Relaxed crystal structures

SiI3 (Pnma), relaxed in HSE06+D3:
{"group": "Pnma", "cell": {"a": 13.373, "b": 12.203, "c": 7.669}, "sites": [["Si", "4c", 0.0996, 0.25, 0.2257], ["Si", "4c", 0.1498, 0.25, 0.9358], ["I", "4c", -0.0021, 0.25, 0.7611], ["I", "4c", 0.2486, 0.25, 0.4062], ["I", "8d", 0.0017, 0.0849, 0.2692], ["I", "8d", 0.2477, 0.0854, 0.8853]]}

CuI (Pnma), relaxed in HSE06+D3:
{"group": "Pnma", "cell": {"a": 14.408, "b": 8.342, "c": 6.897}, "sites": [["Cu", "4c", 0.4237, 0.25, 0.388], ["Cu", "4c", 0.4112, 0.75, 0.1005], ["I", "4c", 0.0932, 0.25, 0.2252], ["I", "4c", 0.0798, 0.75, 0.2656], ["Cu", "8d", 0.1626, 0.5004, 0.4018], ["I", "8d", 0.3338, -0.0012, 0.2746]]}

LiCu3I4 (Pnma), relaxed in HSE06+D3:
{"group": "Pnma", "cell": {"a": 14.61, "b": 8.524, "c": 6.911}, "sites": [["Cu", "4c", 0.4245, 0.25, 0.3634], ["Li", "4c", 0.4236, 0.75, 0.1125], ["I", "4c", 0.0956, 0.25, 0.2261], ["I", "4c", 0.09, 0.75, 0.2402], ["Cu", "8d", 0.1697, 0.5027, 0.3754], ["I", "8d", 0.3375, 0.0024, 0.2487]]}

BeTe (Pnma), relaxed in HSE06+D3:
{"group": "Pnma", "cell": {"a": 13.626, "b": 7.875, "c": 6.507}, "sites": [["Be", "4c", 0.42, 0.25, 0.3531], ["Be", "4c", 0.4242, 0.75, 0.1446], ["Te", "4c", 0.086, 0.25, 0.2656], ["Te", "4c", 0.0864, 0.75, 0.2227], ["Be", "8d", 0.1713, 0.5104, 0.3567], ["Te", "8d", 0.3349, 0.0047, 0.2272]]}

LiCu2PS4 (Pnma), relaxed in HSE06+D3:
{"group": "Pnma", "cell": {"a": 12.377, "b": 7.722, "c": 5.929}, "sites": [["P", "4c", 0.4093, 0.25, 0.3249], ["Li", "4c", 0.4219, 0.75, 0.2109], ["S", "4c", 0.0674, 0.25, 0.2703], ["S", "4c", 0.1011, 0.75, 0.1714], ["Cu", "8d", 0.1583, 0.5032, 0.3283], ["S", "8d", 0.3336, 0.0318, 0.2126]]}

AgCu3I4 (Pnma), relaxed in HSE06+D3:
{"group": "Pnma", "cell": {"a": 14.604, "b": 8.617, "c": 7.045}, "sites": [["Cu", "4c", 0.4153, 0.25, 0.3881], ["Ag", "4c", 0.4108, 0.75, 0.4077], ["I", "4c", 0.0726, 0.25, 0.2999], ["I", "4c", 0.0906, 0.75, 0.2538], ["Cu", "8d", 0.1628, 0.4983, 0.3852], ["I", "8d", 0.3282, 0.0121, 0.2525]]}

NaSn2I5 (Pbam), relaxed in HSE06+D3:
{"group": "Pbam", "cell": {"a": 9.397, "b": 13.374, "c": 4.529}, "sites": [["Na", "2a", 0, 0, 0], ["Sn", "4h", 0.043, 0.3235, 0.5], ["I", "2c", 0, 0.5, 0], ["I", "4g", 0.1736, 0.196, 0], ["I", "4h", 0.1685, 0.9066, 0.5]]}

NaSr2I5 (Pbam), relaxed in HSE06+D3:
{"group": "Pbam", "cell": {"a": 8.89, "b": 13.801, "c": 4.593}, "sites": [["Na", "2a", 0, 0, 0], ["Sr", "4h", 0.0208, 0.3189, 0.5], ["I", "2c", 0, 0.5, 0], ["I", "4g", 0.1828, 0.8077, 0], ["I", "4h", 0.1684, 0.0991, 0.5]]}
